Relaxed surfaces of InGa3P4 (P-43m)

Miller indices refer to the conventional cell with roughly a = 5.6 Å. A slab's termination, or an adsorbate's site, needn't be the most stable one. Unless it was free, the lattice is the bulk crystal's, which may come from another functional.

A (210) slab (15 Ga, 5 In and 20 P atoms), relaxed in r2SCAN+rVV10 with the first 16 atoms held:
40
Lattice="5.5499 0 0 0 12.41 0 0 0 27.3449" pbc="T T F"
P 1.445 10.574 11.437
P 4.105 4.42 11.539
Ga 2.775 0 12.134
Ga 0 6.205 12.134
P 4.105 7.99 12.729
P 1.445 1.836 12.831
Ga 2.775 3.723 13.375
In 0 9.928 13.375
P 1.445 5.61 13.919
P 4.105 11.866 14.021
Ga 0 1.241 14.616
Ga 2.775 7.446 14.616
P 4.105 3.026 15.211
P 1.445 9.282 15.313
In 0 4.964 15.857
Ga 2.775 11.169 15.857
P 1.161 11.979 7.696
Ga 2.71 10.514 8.255
In 4.804 6.409 8.557
P 1.421 3.299 8.689
Ga 2.416 1.247 8.826
P 4.266 9.166 9.048
Ga 5.533 11.146 9.675
Ga 2.654 4.957 9.802
P 4.134 0.573 10.241
P 1.304 6.84 10.209
In 0.106 2.574 10.81
Ga 2.747 8.632 10.917
P 1.446 0.636 16.412
P 4.065 6.939 16.408
Ga 2.835 2.421 17.141
Ga 5.453 8.731 17.13
P 1.637 4.318 17.712
P 3.929 10.421 17.79
In 5.17 0.135 18.09
Ga 2.749 6.352 18.311
Ga 5.286 4.03 18.984
P 0.794 7.556 19.035
P 4.03 2.083 19.167
P 4.75 6.168 19.715
